Relaxed surfaces of MnGeCoLi (F-43m)

Miller indices refer to the conventional cell with roughly a = 5.7 Å. A slab's termination, or an adsorbate's site, needn't be the most stable one. Unless it was free, the lattice is the bulk crystal's, which may come from another functional.

A (111) slab (4 Co, 4 Ge, 4 Li and 4 Mn atoms, net moment 14.4 μB), relaxed in r2SCAN with the first 6 atoms held:
16
Lattice="4.0662 0 0 -2.0331 3.5215 0 0 0 26.7303" pbc="T T F"
Ge 2.033 1.174 11.29
Co 0 0 12.12
Mn 0 2.348 12.95
Li 2.033 1.174 13.78
Ge 0 0 14.61
Co 0 2.348 15.44
Li 0 0 6.927
Ge 0 2.348 8.126
Co 2.033 1.174 8.71
Mn 0 0 9.574
Li 0 2.348 10.532
Mn 2.033 1.174 16.258
Li 0 0 17.116
Ge 0 2.348 18.137
Co 2.033 1.174 18.628
Mn 0 0 19.597

A (110) slab (6 Co, 6 Ge, 6 Li and 6 Mn atoms, net moment 18.3 μB), relaxed in r2SCAN:
24
Lattice="4.0662 0 0 0 5.7505 0 0 0 24.4456" pbc="T T F"
Li 2.033 4.084 6.003
Co 2.033 1.449 7.165
Ge 0 2.905 7.159
Mn 0 5.663 7.188
Mn 2.033 3.024 9.041
Ge 2.033 5.704 9.129
Li 0 1.484 9.222
Co 0 4.368 9.266
Mn 0 0.02 11.222
Co 2.033 1.468 11.165
Ge 0 2.897 11.234
Li 2.033 4.312 11.19
Ge 2.033 0.021 13.211
Mn 2.033 2.896 13.223
Li 0 1.437 13.256
Co 0 4.343 13.28
Co 2.033 1.493 15.18
Li 2.033 4.36 15.223
Ge 0 2.829 15.317
Mn 0 0.149 15.405
Ge 2.033 0.03 17.286
Mn 2.033 2.788 17.258
Co 0 4.325 17.28
Li 0 1.208 18.443

A (331) slab (8 Co, 8 Ge, 8 Li and 8 Mn atoms, net moment 26.8 μB), relaxed in r2SCAN with the first 12 atoms held:
32
Lattice="4.0662 0 0 2.0331 8.8622 0 0 0 24.5043" pbc="T T F"
Co 2.033 7.929 10.438
Mn 4.066 6.53 10.768
Li 2.033 5.131 11.098
Ge 4.066 3.731 11.428
Co 2.033 2.332 11.757
Mn 4.066 0.933 12.087
Li 4.066 8.396 12.417
Ge 2.033 6.996 12.747
Co 4.066 5.597 13.077
Mn 2.033 4.198 13.407
Li 4.066 2.799 13.736
Ge 2.033 1.399 14.066
Li 2.033 4.32 6.948
Ge 4.066 2.705 7.598
Li 4.066 7.116 7.7
Co 2.033 1.447 7.772
Mn 4.066 0.017 8.183
Ge 2.033 6.078 8.852
Co 4.066 4.677 9.077
Mn 2.033 3.243 9.409
Li 4.066 1.834 9.881
Ge 2.033 0.383 10.042
Co 4.066 0.021 14.315
Mn 4.066 7.619 14.783
Li 2.033 6.052 15.034
Ge 4.066 4.531 15.486
Co 2.033 3.24 15.63
Mn 4.066 1.828 16.05
Ge 2.033 7.939 16.669
Co 4.066 6.519 16.893
Mn 2.033 4.963 17.318
Li 2.033 0.512 17.464

A (100) slab (4 Co, 4 Ge, 4 Li and 4 Mn atoms, net moment 16.2 μB), relaxed in r2SCAN with the first 8 atoms held:
16
Lattice="4.0662 0 0 0 4.0662 0 0 0 24.3434" pbc="T T F"
Co 2.033 0 10.015
Li 0 2.033 10.015
Mn 0 0 11.453
Ge 2.033 2.033 11.453
Li 2.033 0 12.891
Co 0 2.033 12.891
Ge 0 0 14.328
Mn 2.033 2.033 14.328
Li 2.033 0 6.664
Co 0 2.033 7.084
Ge 0 0 8.505
Mn 2.033 2.033 8.558
Li 0 2.033 15.741
Co 2.033 0 15.85
Ge 2.033 2.033 17.127
Mn 0 0 17.307
